Relaxed structures: P-62m Pd2Si(10-10) on Fm-3m YSb(100)

5 cells of Pd2Si(10-10) on 6 of YSb(100), with [1-216] along [01-3]; the film is strained by +3.9% and −1.9% in the plane and −1.1% along its normal. The learned potential PET-MAD placed the film on the substrate, for up to three pairs of terminations. DFT then relaxed up to 6 Å on each side of the interface, with the rest of the substrate held and the rest of the film rigid, and the same atoms of each slab alone.

The strained slab of P-62m Pd2Si(10-10) alone (90 Pd and 45 Si atoms), relaxed in r2SCAN+rVV10:
135
Lattice="4.3787 8.7574 0 -8.7574 8.7574 0 0 0 28" pbc="T T F"
Pd -0.183 2.467 6.583
Pd -1.058 5.968 6.583
Pd -1.934 9.473 6.582
Pd -2.809 12.975 6.583
Pd -3.686 16.48 6.582
Si 0.917 4.642 6.726
Si -6.091 6.393 6.724
Si 0.038 8.144 6.723
Si -6.966 9.896 6.723
Si -0.835 11.647 6.725
Pd -2.826 3.569 6.979
Pd -3.702 7.072 6.976
Pd 2.428 8.823 6.974
Pd -4.577 10.574 6.975
Pd -5.452 14.078 6.981
Pd 1.198 6.603 8.132
Pd -5.808 8.353 8.132
Pd 0.322 10.103 8.132
Pd -6.683 11.855 8.132
Pd -0.554 13.608 8.132
Si -1.739 1.995 8.363
Si -2.615 5.501 8.363
Si 3.515 7.254 8.363
Si -3.49 9.003 8.363
Si -4.365 12.504 8.363
Pd -0.415 4.261 8.826
Pd -1.293 7.763 8.824
Pd -8.297 9.515 8.825
Pd -2.169 11.265 8.824
Pd -3.045 14.769 8.824
Pd 2.389 5.059 10.214
Pd -4.616 6.811 10.214
Pd 1.515 8.563 10.214
Pd -5.492 10.314 10.214
Pd 0.638 12.065 10.214
Si 1.177 2.839 10.348
Si 0.301 6.342 10.348
Si -6.705 8.093 10.348
Si -0.575 9.845 10.348
Si -1.451 13.348 10.348
Pd -1.249 2.146 10.646
Pd -2.125 5.648 10.647
Pd -3 9.151 10.646
Pd -3.876 12.655 10.647
Pd -4.751 16.157 10.647
Pd -0.014 4.375 11.778
Pd -0.89 7.878 11.778
Pd -7.896 9.629 11.778
Pd -1.765 11.381 11.778
Pd -2.641 14.884 11.778
Si -2.273 3.724 12.166
Si -3.148 7.227 12.166
Si 2.982 8.978 12.166
Si -4.024 10.73 12.166
Si -4.9 14.233 12.166
Pd -4.558 4.953 12.506
Pd 1.572 6.705 12.506
Pd -5.434 8.456 12.506
Pd 0.696 10.207 12.506
Pd -6.31 11.959 12.506
Pd -0.616 2.327 13.675
Pd -1.492 5.83 13.675
Pd -2.367 9.333 13.675
Pd -3.243 12.836 13.675
Pd -4.119 16.339 13.675
Si 0.793 4.598 14.017
Si -6.213 6.35 14.017
Si -0.083 8.101 14.017
Si -7.089 9.853 14.017
Si -0.959 11.604 14.017
Pd -3.078 3.501 14.403
Pd -3.953 7.004 14.403
Pd 2.177 8.755 14.403
Pd -4.829 10.507 14.403
Pd -5.705 14.01 14.403
Pd 0.211 0.674 15.862
Si -1.839 1.975 15.86
Pd -0.665 4.177 15.862
Si -2.715 5.478 15.86
Pd 0.995 6.523 15.858
Si 3.415 7.229 15.86
Pd -1.54 7.68 15.862
Pd -6.011 8.275 15.858
Si -3.591 8.981 15.86
Pd 0.12 10.026 15.858
Pd -2.416 11.183 15.862
Pd -6.886 11.777 15.858
Si -4.466 12.483 15.86
Pd -0.756 13.529 15.858
Pd -3.292 14.686 15.862
Pd -3.072 3.497 17.327
Pd -3.947 7 17.327
Pd 2.183 8.751 17.327
Pd -4.823 10.503 17.327
Pd -5.699 14.005 17.327
Si 0.777 4.599 17.691
Si -6.229 6.351 17.691
Si -0.098 8.102 17.691
Si -7.104 9.854 17.691
Si -0.974 11.605 17.691
Pd -0.568 2.339 17.992
Pd -1.443 5.842 17.992
Pd -2.319 9.345 17.992
Pd -3.195 12.848 17.992
Pd -4.07 16.351 17.992
Pd -4.668 4.91 19.146
Pd 1.462 6.662 19.146
Pd -5.544 8.413 19.146
Pd 0.586 10.165 19.146
Pd -6.42 11.916 19.146
Si -2.404 3.7 19.589
Si -3.28 7.203 19.589
Si 2.85 8.954 19.589
Si -4.156 10.705 19.589
Si -5.032 14.208 19.589
Pd -0.096 4.341 19.931
Pd -0.971 7.844 19.931
Pd -7.977 9.595 19.931
Pd -1.847 11.347 19.931
Pd -2.723 14.85 19.931
Pd -1.361 2.113 21.026
Pd -2.237 5.616 21.026
Pd -3.113 9.119 21.026
Pd -3.988 12.622 21.026
Pd -4.864 16.125 21.026
Si 1.094 2.808 21.31
Si 0.218 6.311 21.31
Si -6.788 8.062 21.31
Si -0.658 9.814 21.31
Si -1.534 13.317 21.31
Pd 2.189 4.98 21.394
Pd -4.817 6.732 21.394
Pd 1.313 8.483 21.394
Pd -5.693 10.235 21.394
Pd 0.437 11.986 21.394
